Relaxed structures from a DFT study of a Si dangling bond (backed by three Si, a model of the Pb1 centre) near the interface of SiO2 on Si(001)

They can include metastable forms and reference structures, such as a clean host or a free molecule. Learned potentials proposed many of the starting structures, and made any amorphous part.

A reaction's end (ClH7O86Si166), relaxed in r2SCAN:
260
Lattice="12.1738 0 0 0 12.1738 0 -0.3008 0.1299 29.8115" pbc="T T T"
O 0.929 8.325 0.029
Si 9.367 11.277 0.139
O 6.033 5.892 0.169
O 3.844 1.382 0.255
Si 2.438 8.936 0.375
Si 2.288 0.926 0.549
O 10.411 10.103 0.498
Si 5.322 1.904 0.747
Si 11.932 3.914 0.748
Si 4.492 5.495 0.66
Si 7.477 6.585 0.69
Si 11.696 7.68 0.658
Si 7.127 10.667 0.781
Si 9.586 3.293 0.901
O 9.902 0.325 1.04
Si 2.344 10.975 1.673
Si 3.53 7.331 1.796
Si 7.184 8.581 1.926
Si 10.901 9.446 1.945
Si 1.133 2.432 1.963
Si 12.104 5.872 2.001
Si 6.147 0.142 2.091
Si 4.823 3.713 2.114
Si 8.446 4.965 2.063
Si 9.683 1.418 2.245
Si 5.314 8.013 3.245
Si 0.53 10.423 3.168
Si 4.168 11.564 3.19
Si 2.921 3.132 3.35
Si 1.781 6.647 3.255
Si 9.024 9.115 3.336
Si 6.656 4.297 3.428
Si 10.265 5.558 3.418
Si 7.86 0.742 3.532
Si 11.602 1.795 3.472
Si 1.137 8.553 4.547
Si 3.542 1.221 4.602
Si 10.891 3.687 4.725
Si 2.371 4.928 4.734
Si 5.997 6.191 4.654
Si 4.754 9.802 4.651
Si 8.455 10.971 4.709
Si -0.035 12.112 4.736
Si 9.651 7.361 4.768
Si 7.224 2.53 4.85
Si 5.339 1.845 6.046
Si 11.528 7.983 6.025
Si 2.932 9.157 5.992
Si 6.597 10.376 6.033
Si 1.78 0.613 6.05
Si 9.086 3.101 6.127
Si 0.534 4.318 6.07
Si 4.207 5.537 6.053
Si 7.805 6.75 6.073
Si 10.28 11.561 6.073
Si 9.679 1.236 7.421
Si 1.148 2.465 7.392
Si 4.779 3.687 7.402
Si 8.439 4.93 7.445
Si -0.07 6.149 7.406
Si 3.571 7.358 7.397
Si 7.211 8.569 7.429
Si 10.893 9.76 7.44
Si 2.362 10.967 7.403
Si 5.991 12.203 7.4
Si 7.83 0.644 8.752
Si 11.5 1.867 8.767
Si 2.962 3.086 8.761
Si 6.605 4.283 8.776
Si 10.28 5.541 8.775
Si 1.756 6.735 8.765
Si 5.393 7.946 8.785
Si 9.051 9.152 8.789
Si 0.539 10.397 8.782
Si 4.177 11.578 8.766
Si -0.069 0.06 10.136
Si 3.566 1.251 10.109
Si 7.237 2.466 10.129
Si 10.9 3.703 10.125
Si 2.373 4.907 10.129
Si 1.129 8.554 10.116
Si 4.789 9.771 10.135
Si 8.441 11.004 10.118
Si 5.989 6.102 10.151
Si 9.643 7.319 10.16
Si 1.751 0.666 11.501
Si 5.396 1.85 11.46
Si 9.066 3.11 11.482
Si 0.57 4.284 11.491
Si 4.171 5.503 11.537
Si 7.818 6.687 11.526
Si 11.484 7.936 11.482
Si 2.953 9.144 11.463
Si 6.615 10.401 11.478
Si 10.264 11.632 11.473
Si 9.683 1.304 12.837
Si -0.03 6.108 12.829
Si 7.191 8.556 12.808
Si 10.836 9.776 12.79
Si 2.335 10.966 12.788
Si 6 12.228 12.843
Si 1.189 2.489 12.908
Si 4.808 3.642 12.861
Si 8.448 4.871 12.934
Si 3.534 7.354 12.873
Si 8.993 9.203 14.14
Si 0.503 10.331 14.111
Si 4.145 11.556 14.148
Si 7.833 0.75 14.175
Si 11.499 1.907 14.228
Si 10.359 5.515 14.202
Si 5.375 7.985 14.184
Si 3.053 3.015 14.301
Si 6.579 4.228 14.289
Si 1.739 6.702 14.27
Si -0.097 12.16 15.44
Si 5.976 6.164 15.5
Si 9.726 7.405 15.452
Si 8.371 11.071 15.458
Si 3.595 1.106 15.643
Si 2.508 4.893 15.616
Si 1.052 8.551 15.58
Si 4.776 9.788 15.571
Si 10.926 3.716 15.652
Si 7.153 2.396 15.757
Si 7.944 6.589 16.656
Si 10.282 11.446 16.744
Si 1.78 0.111 16.825
Si 2.832 9.359 16.84
Si 6.442 10.933 16.799
Si 8.89 3.555 16.898
Si 0.685 4.33 16.941
Si 11.251 8.468 16.91
Si 5.545 1.058 17.01
Si 4.309 5.574 17.03
O 8.291 5.065 17.144
O 10.734 9.964 17.279
O 2.324 10.828 17.344
O 0.402 5.792 17.602
H 4.8 4.352 17.735
H 10.038 0.159 17.913
O 7.841 7.628 17.909
O 1.272 0.778 18.221
O 1.041 3.365 18.213
O 3.068 8.428 18.183
O 6.883 10.162 18.196
O 9.229 3.1 18.437
O 11.348 7.849 18.419
Si 4.141 7.299 18.666
Si 7.027 8.673 18.823
Si 11.713 6.345 18.85
O 10.373 5.467 18.986
O 5.536 8.071 18.981
Si 1.593 2.109 19.062
Si 4.614 1.364 19.206
O 3.205 2.212 19.248
Si 9.673 4.149 19.601
O 4.328 12.033 19.788
O 3.707 6.701 20.137
O 5.63 2.142 20.201
O 0.424 6.314 20.182
O 7.85 8.794 20.204
O 8.406 4.64 20.447
O 0.801 1.987 20.47
O 10.771 3.418 20.494
H 2.127 11.025 20.564
O 6.058 5.691 20.791
Si 3.463 11.391 21.027
O 10.599 0.869 21.128
O 8.011 1.465 21.073
H 2.396 7.946 21.12
O 8.735 11.137 21.092
Si 11.541 2.197 21.186
Si 4.701 6.342 21.389
Si 6.564 2.024 21.517
Si 7.267 4.918 21.531
Si 8.133 9.697 21.517
Si 9.12 0.428 21.634
O 4.205 10.081 21.621
Si 0.533 6.905 21.678
O 1.721 7.991 21.805
O 6.744 3.508 22.137
O 11.311 7.615 22.062
O 3.362 0.335 22.198
O 5.085 7.697 22.169
O 3.996 5.243 22.336
O 6.724 9.84 22.282
O 9.199 9.035 22.514
Si 5.24 9.261 22.541
O 5.875 1.062 22.634
O 0.758 5.623 22.64
O 11.762 2.646 22.722
O 7.761 5.846 22.765
Si 4.347 1.125 23.2
O 3.907 2.675 23.153
O 9.959 4.583 23.201
Si 10.387 8.226 23.223
O 9.029 0.491 23.253
Si 3.87 4.217 23.584
Si 10.973 3.502 23.846
Si 8.938 5.653 23.863
O 9.718 7.041 24.113
O 4.976 9.439 24.135
Si 1.055 5.261 24.179
O 11.289 9.14 24.216
O 2.445 4.469 24.293
O 11.318 0.257 24.43
Si 9.853 0.917 24.568
O 4.252 0.449 24.675
O 10.049 2.512 24.721
O -0.11 4.282 24.748
O 5.032 4.494 24.686
O 1.693 12.023 24.93
O 1.091 6.623 25.026
O 4.805 7.045 25.058
O 8.365 5.106 25.263
Si 5.41 8.508 25.392
O 7.034 8.503 25.592
Si 0.221 12.165 25.59
Si 3.077 0.116 25.739
Si 4.934 5.635 25.832
Si 11.169 9.374 25.824
O 9.127 0.412 25.894
O 9.575 9.412 26.08
O -0.252 10.753 26.275
O 2.208 8.525 26.395
Si 1.086 7.363 26.457
O 0.317 1.31 26.573
O 11.835 8.126 26.635
Si 8.055 9.275 26.597
O 2.914 1.411 26.71
Si 7.727 5.111 26.742
O 6.262 5.791 26.731
O 3.251 11.013 26.708
O 3.664 5.293 26.752
O 4.739 8.974 26.784
O 7.467 10.775 26.757
O 7.422 3.611 27.232
Si 3.251 9.472 27.184
Si 8.289 12.105 27.164
Si 1.565 1.938 27.447
O 1.75 3.563 27.593
O 1.387 6.228 27.598
O 7.313 1.09 27.69
O 8.721 5.926 27.733
Si 2.477 5.019 27.804
O 8.143 8.509 28.022
Si 7.304 2.53 28.414
O 9.289 11.728 28.38
Si 8.712 7.184 28.785
O 2.887 9.338 28.757
O 1.307 1.235 28.887
H 5.291 7.886 29.027
Cl 5.481 11.016 29.014
H -0.138 4.287 29.152
H 5.348 8.61 29.166
O 5.933 2.565 29.291
O 8.593 2.8 29.348
O 3.176 5.134 29.267
O 10.234 7.443 29.341

A reaction's end (ClH7O86Si166), relaxed in r2SCAN:
260
Lattice="12.1738 0 0 0 12.1738 0 -0.3008 0.1299 29.8115" pbc="T T T"
O 0.968 8.337 0.017
O 5.999 6.078 0.123
Si 9.448 11.244 0.116
O 3.831 1.496 0.245
Si 2.464 8.977 0.382
Si 2.298 0.953 0.534
Si 4.502 5.551 0.639
O 10.57 10.19 0.577
Si 5.351 1.938 0.718
Si 7.487 6.62 0.698
Si 11.74 7.688 0.665
Si 7.235 10.499 0.705
Si 11.968 3.944 0.776
O 9.836 0.424 0.892
Si 9.629 3.363 0.95
Si 2.368 11.001 1.681
Si 3.554 7.363 1.805
Si 6.157 0.053 1.904
Si 1.154 2.439 1.961
Si 12.145 5.895 2.022
Si 7.289 8.557 2.021
Si 10.981 9.44 1.995
Si 4.868 3.748 2.089
Si 8.456 5.006 2.087
Si 9.682 1.416 2.192
Si 4.222 11.555 3.148
Si 0.59 10.418 3.208
Si 2.963 3.138 3.326
Si 1.819 6.663 3.272
Si 5.359 8.005 3.258
Si 7.841 0.679 3.423
Si 11.61 1.767 3.437
Si 6.68 4.297 3.438
Si 10.296 5.573 3.431
Si 9.114 9.082 3.396
Si 3.589 1.216 4.568
Si 1.184 8.551 4.58
Si 4.791 9.804 4.642
Si 10.912 3.667 4.698
Si 2.404 4.921 4.727
Si 6.023 6.184 4.67
Si 8.482 10.967 4.688
Si -0.009 12.116 4.74
Si 7.243 2.473 4.789
Si 9.714 7.343 4.823
Si 1.821 0.614 6.029
Si 5.37 1.832 6.029
Si 2.98 9.159 6.002
Si 6.632 10.371 6.025
Si 9.098 3.068 6.086
Si 0.557 4.304 6.05
Si 4.232 5.527 6.059
Si 7.835 6.74 6.085
Si 11.582 7.975 6.061
Si 10.3 11.561 6.064
Si 9.701 1.231 7.413
Si 1.179 2.458 7.379
Si 4.808 3.672 7.394
Si 8.458 4.898 7.425
Si -0.033 6.126 7.412
Si 3.602 7.352 7.401
Si 7.236 8.564 7.429
Si 10.914 9.763 7.441
Si 2.39 10.971 7.398
Si 6.016 12.195 7.392
Si 7.851 0.639 8.747
Si 11.526 1.861 8.754
Si 2.988 3.078 8.754
Si 6.628 4.27 8.771
Si 10.299 5.52 8.76
Si 1.786 6.723 8.769
Si 5.42 7.939 8.786
Si 9.073 9.148 8.789
Si 0.563 10.4 8.777
Si 4.202 11.576 8.764
Si -0.05 0.058 10.132
Si 3.586 1.246 10.107
Si 7.256 2.457 10.127
Si 10.922 3.693 10.119
Si 2.401 4.897 10.129
Si 6.013 6.091 10.147
Si 9.662 7.303 10.146
Si 1.146 8.548 10.107
Si 4.808 9.765 10.132
Si 8.458 10.999 10.115
Si 1.768 0.663 11.497
Si 5.413 1.845 11.46
Si 9.084 3.103 11.478
Si 0.59 4.278 11.485
Si 4.194 5.495 11.535
Si 7.838 6.68 11.521
Si 11.5 7.926 11.47
Si 2.969 9.137 11.457
Si 6.631 10.396 11.477
Si 10.28 11.629 11.468
Si 9.696 1.297 12.834
Si -0.015 6.101 12.823
Si 7.206 8.548 12.803
Si 10.846 9.766 12.778
Si 2.348 10.96 12.781
Si 6.012 12.222 12.842
Si 1.203 2.484 12.905
Si 4.823 3.636 12.862
Si 8.463 4.865 12.929
Si 3.548 7.347 12.868
Si 9.006 9.199 14.135
Si 0.513 10.323 14.099
Si 4.153 11.552 14.145
Si 7.845 0.745 14.173
Si 11.51 1.904 14.222
Si 10.371 5.513 14.198
Si 5.388 7.981 14.18
Si 3.064 3.013 14.299
Si 6.593 4.225 14.288
Si 1.752 6.696 14.266
Si -0.091 12.151 15.425
Si 5.983 6.161 15.5
Si 9.734 7.402 15.451
Si 8.38 11.066 15.455
Si 3.597 1.101 15.639
Si 10.931 3.711 15.646
Si 2.513 4.887 15.619
Si 1.059 8.546 15.572
Si 4.785 9.783 15.566
Si 7.161 2.392 15.754
Si 7.95 6.588 16.655
Si 10.292 11.441 16.736
Si 1.777 0.105 16.817
Si 2.837 9.358 16.831
Si 6.448 10.929 16.796
Si 8.896 3.552 16.894
Si 0.683 4.324 16.939
Si 11.262 8.465 16.907
Si 5.548 1.055 17.004
Si 4.314 5.57 17.031
O 8.299 5.063 17.139
O 10.747 9.962 17.276
O 2.33 10.826 17.338
O 0.404 5.785 17.606
H 4.807 4.35 17.739
H 10.052 0.159 17.903
O 7.842 7.622 17.913
O 1.245 0.763 18.21
O 1.022 3.354 18.209
O 3.065 8.426 18.174
O 6.888 10.158 18.193
O 9.23 3.103 18.436
O 11.36 7.848 18.418
Si 4.136 7.299 18.665
Si 7.024 8.668 18.822
Si 11.714 6.342 18.852
O 10.368 5.473 18.989
O 5.531 8.072 18.977
Si 1.563 2.091 19.057
Si 4.597 1.362 19.191
O 3.175 2.187 19.238
Si 9.657 4.159 19.599
O 4.341 12.023 19.769
O 3.692 6.718 20.139
O 5.588 2.17 20.189
O 0.42 6.307 20.188
O 7.833 8.788 20.212
O 8.38 4.659 20.427
O 0.761 1.976 20.46
O 10.741 3.427 20.511
H 2.137 11.004 20.534
O 6.033 5.714 20.802
O 7.968 1.473 21.026
Si 3.459 11.403 21.009
O 10.554 0.871 21.123
H 2.375 7.934 21.124
O 8.69 11.143 21.081
Si 11.505 2.193 21.186
Si 4.674 6.36 21.4
Si 6.532 2.041 21.495
Si 7.248 4.933 21.523
Si 8.115 9.697 21.519
Si 9.067 0.44 21.61
Si 0.517 6.893 21.686
O 4.2 10.123 21.668
O 1.715 7.966 21.825
O 3.325 0.397 22.128
O 6.729 3.518 22.124
O 11.298 7.615 22.059
O 5.039 7.711 22.197
O 3.962 5.257 22.34
O 6.715 9.822 22.305
O 9.201 9.056 22.506
O 5.843 1.076 22.61
Si 5.223 9.273 22.573
O 11.722 2.629 22.727
O 0.721 5.61 22.653
O 7.749 5.856 22.757
O 8.938 0.525 23.227
Si 4.31 1.141 23.165
O 3.898 2.698 23.18
O 9.943 4.593 23.202
Si 10.376 8.232 23.217
Si 3.846 4.243 23.599
Si 10.937 3.493 23.847
Si 8.921 5.666 23.857
O 9.697 7.056 24.109
Si 1.016 5.247 24.192
O 11.277 9.133 24.22
O 4.971 9.456 24.169
O 2.419 4.481 24.308
O 11.214 0.249 24.404
Si 9.766 0.929 24.544
O 4.189 0.403 24.61
O 9.986 2.518 24.715
O 5.009 4.553 24.689
O -0.137 4.251 24.756
O 1.581 12.139 24.772
O 1.021 6.607 25.044
O 4.788 7.098 25.169
O 8.344 5.135 25.26
Si 5.402 8.563 25.452
Si 0.155 12.195 25.534
O 7.027 8.56 25.639
Si 2.961 12.264 25.62
Si 11.166 9.39 25.823
O 9.043 0.398 25.864
Si 4.913 5.653 25.876
O 9.566 9.473 26.087
O -0.243 10.769 26.235
Si 1.047 7.309 26.495
O 2.265 8.361 26.5
O 2.969 10.889 26.461
O 0.242 1.306 26.565
O 2.825 1.367 26.62
Si 8.065 9.296 26.647
Si 7.727 5.102 26.745
O 11.836 8.154 26.653
O 3.63 5.288 26.769
O 6.25 5.76 26.769
O 4.76 9.106 26.843
O 7.448 10.793 26.902
O 7.455 3.575 27.183
Si 3.209 9.473 27.181
Si 8.381 12.096 27.227
Si 1.522 1.903 27.422
O 1.751 3.518 27.612
O 1.299 6.142 27.613
H 5.737 11.334 27.626
O 8.722 5.909 27.746
Si 2.447 4.988 27.824
O 7.511 1.093 27.878
O 8.187 8.492 28.038
Cl 4.871 12.104 28.202
O 9.443 11.609 28.339
Si 7.384 2.59 28.453
Si 8.742 7.163 28.805
O 2.932 9.437 28.778
O 1.317 1.181 28.862
H -0.13 4.307 29.171
O 5.996 2.65 29.302
O 8.657 3 29.345
O 3.163 5.152 29.277
H 6.205 10.17 29.319
O 10.265 7.445 29.357

A reaction's end (ClH7O86Si166), relaxed in r2SCAN:
260
Lattice="12.1738 0 0 0 12.1738 0 -0.3008 0.1299 29.8115" pbc="T T T"
O 0.925 8.327 0.028
Si 9.361 11.276 0.139
O 6.032 5.894 0.165
O 3.84 1.383 0.254
Si 2.432 8.938 0.377
Si 2.285 0.925 0.549
O 10.405 10.101 0.497
Si 5.32 1.903 0.744
Si 11.929 3.913 0.745
Si 4.494 5.498 0.652
Si 7.473 6.584 0.686
Si 11.691 7.682 0.657
Si 7.118 10.666 0.772
Si 9.583 3.29 0.899
O 9.899 0.321 1.041
Si 2.34 10.976 1.674
Si 3.526 7.33 1.794
Si 7.182 8.582 1.923
Si 10.896 9.447 1.945
Si 1.13 2.432 1.962
Si 12.099 5.872 1.997
Si 6.144 0.14 2.088
Si 4.821 3.715 2.108
Si 8.443 4.964 2.059
Si 9.68 1.417 2.244
Si 5.311 8.013 3.242
Si 0.526 10.423 3.167
Si 4.165 11.564 3.189
Si 2.92 3.132 3.345
Si 1.775 6.646 3.252
Si 9.02 9.116 3.335
Si 6.653 4.297 3.425
Si 10.262 5.557 3.415
Si 7.856 0.741 3.53
Si 11.599 1.795 3.471
Si 1.133 8.553 4.545
Si 3.54 1.222 4.6
Si 4.751 9.802 4.649
Si 10.888 3.687 4.723
Si 2.368 4.928 4.731
Si 5.994 6.191 4.651
Si 8.452 10.972 4.708
Si -0.039 12.113 4.735
Si 7.221 2.531 4.847
Si 9.647 7.361 4.765
Si 1.777 0.614 6.048
Si 5.336 1.845 6.045
Si 4.204 5.537 6.05
Si 11.524 7.983 6.023
Si 2.929 9.157 5.99
Si 6.594 10.376 6.031
Si 9.083 3.101 6.124
Si 0.532 4.318 6.068
Si 7.801 6.75 6.071
Si 10.277 11.561 6.072
Si 9.676 1.236 7.419
Si 1.145 2.465 7.391
Si 4.776 3.688 7.4
Si 8.436 4.929 7.443
Si -0.073 6.149 7.404
Si 3.568 7.358 7.394
Si 7.207 8.569 7.427
Si 10.89 9.76 7.438
Si 2.359 10.967 7.401
Si 5.987 12.203 7.398
Si 7.826 0.644 8.75
Si 11.497 1.867 8.765
Si 2.958 3.087 8.759
Si 6.601 4.284 8.774
Si 10.276 5.541 8.773
Si 1.753 6.735 8.763
Si 5.389 7.946 8.783
Si 9.048 9.152 8.787
Si 0.536 10.398 8.78
Si 4.173 11.579 8.765
Si -0.072 0.06 10.134
Si 3.562 1.252 10.108
Si 7.234 2.467 10.127
Si 10.897 3.704 10.123
Si 2.37 4.907 10.128
Si 5.986 6.102 10.15
Si 1.126 8.554 10.114
Si 4.786 9.772 10.133
Si 8.438 11.004 10.116
Si 9.64 7.319 10.158
Si 1.748 0.666 11.499
Si 5.393 1.85 11.459
Si 9.062 3.11 11.481
Si 0.567 4.284 11.489
Si 4.168 5.503 11.535
Si 7.815 6.687 11.524
Si 11.481 7.936 11.48
Si 2.95 9.143 11.461
Si 6.612 10.401 11.476
Si 10.261 11.632 11.472
Si 9.68 1.304 12.835
Si -0.033 6.108 12.827
Si 7.188 8.555 12.806
Si 10.832 9.776 12.788
Si 2.332 10.966 12.786
Si 5.997 12.228 12.841
Si 1.185 2.489 12.906
Si 4.805 3.643 12.86
Si 8.445 4.871 12.932
Si 3.531 7.354 12.872
Si 8.991 9.203 14.138
Si 0.5 10.331 14.109
Si 4.142 11.556 14.146
Si 7.83 0.75 14.173
Si 11.496 1.907 14.226
Si 10.356 5.515 14.201
Si 5.372 7.985 14.183
Si 3.05 3.015 14.299
Si 6.576 4.229 14.289
Si 1.736 6.702 14.268
Si -0.1 12.16 15.437
Si 5.974 6.165 15.5
Si 9.722 7.405 15.451
Si 8.369 11.071 15.455
Si 3.592 1.106 15.64
Si 2.505 4.894 15.614
Si 1.048 8.551 15.578
Si 4.773 9.787 15.569
Si 10.923 3.715 15.651
Si 7.15 2.396 15.756
Si 7.941 6.59 16.657
Si 10.279 11.446 16.742
Si 1.777 0.111 16.822
Si 2.828 9.359 16.838
Si 6.44 10.932 16.797
Si 8.888 3.555 16.897
Si 0.683 4.329 16.939
Si 11.248 8.468 16.908
Si 5.542 1.056 17.008
Si 4.305 5.574 17.029
O 8.29 5.065 17.144
O 10.731 9.964 17.277
O 2.321 10.828 17.342
O 0.4 5.792 17.6
H 4.797 4.352 17.734
H 10.035 0.159 17.91
O 7.839 7.627 17.912
O 1.27 0.778 18.218
O 1.041 3.365 18.211
O 3.064 8.428 18.182
O 6.882 10.162 18.194
O 9.228 3.1 18.436
O 11.345 7.849 18.417
Si 4.138 7.3 18.666
Si 11.711 6.345 18.848
Si 7.025 8.674 18.823
O 10.372 5.467 18.986
O 5.532 8.074 18.979
Si 1.592 2.108 19.06
Si 4.613 1.361 19.204
O 3.204 2.209 19.247
Si 9.671 4.149 19.6
O 4.328 12.031 19.789
O 3.706 6.705 20.138
O 5.631 2.141 20.197
O 0.424 6.316 20.178
O 7.842 8.797 20.208
O 8.405 4.64 20.445
O 0.799 1.987 20.467
O 10.769 3.416 20.494
H 2.128 11.02 20.566
O 6.059 5.698 20.79
Si 3.462 11.391 21.029
O 10.598 0.868 21.127
O 8.012 1.468 21.073
H 2.395 7.95 21.117
O 8.729 11.138 21.095
Si 11.54 2.196 21.184
Si 4.701 6.346 21.389
Si 6.563 2.025 21.514
Si 7.265 4.92 21.53
Si 8.13 9.697 21.521
Si 9.119 0.429 21.635
O 4.207 10.086 21.631
Si 0.533 6.905 21.675
O 1.719 7.994 21.801
O 6.739 3.51 22.133
O 11.312 7.613 22.062
O 3.358 0.339 22.196
O 5.081 7.699 22.174
O 3.998 5.243 22.334
O 6.724 9.837 22.294
O 9.2 9.034 22.512
O 5.873 1.062 22.63
O 0.763 5.622 22.635
Si 5.239 9.262 22.551
O 11.763 2.645 22.72
O 7.762 5.844 22.765
Si 4.346 1.127 23.197
O 3.907 2.676 23.151
O 9.96 4.581 23.2
Si 10.387 8.225 23.222
O 9.031 0.494 23.253
Si 3.873 4.218 23.582
Si 10.977 3.502 23.845
Si 8.939 5.651 23.862
O 9.718 7.04 24.113
O 4.973 9.437 24.146
Si 1.059 5.262 24.174
O 11.287 9.139 24.217
O 2.449 4.472 24.291
O 11.324 0.256 24.425
Si 9.86 0.916 24.567
O 4.254 0.449 24.671
O 10.056 2.511 24.723
O -0.106 4.283 24.744
O 5.037 4.492 24.682
O 1.697 12.012 24.933
O 1.094 6.626 25.019
O 4.803 7.041 25.058
O 8.367 5.103 25.262
Si 5.412 8.501 25.397
O 7.036 8.499 25.59
Si 0.225 12.161 25.588
Si 3.083 12.283 25.738
Si 4.936 5.631 25.831
Si 11.172 9.371 25.826
O 9.138 0.407 25.893
O 9.579 9.401 26.089
O -0.252 10.752 26.275
O 2.221 8.518 26.395
Si 1.093 7.361 26.453
O 0.32 1.307 26.569
O 11.844 8.126 26.634
Si 8.055 9.274 26.596
O 2.918 1.399 26.714
Si 7.729 5.113 26.74
O 6.264 5.794 26.728
O 7.47 10.775 26.747
O 3.272 11.001 26.697
O 3.668 5.285 26.75
O 4.751 8.953 26.804
O 7.422 3.615 27.234
Si 3.26 9.465 27.189
Si 8.291 12.105 27.159
Si 1.568 1.931 27.447
O 1.754 3.556 27.59
O 1.389 6.222 27.591
O 7.315 1.093 27.676
O 8.723 5.93 27.729
Si 2.48 5.013 27.801
O 8.127 8.509 28.024
Si 7.303 2.528 28.411
O 9.284 11.727 28.38
Si 8.708 7.185 28.785
H 5.445 8.28 28.833
O 2.882 9.343 28.759
O 1.304 1.231 28.887
Cl 5.483 11.032 29.003
H -0.14 4.284 29.149
O 5.931 2.559 29.287
O 8.592 2.795 29.347
O 3.174 5.132 29.265
O 10.23 7.45 29.337
H 5.117 8.311 29.494
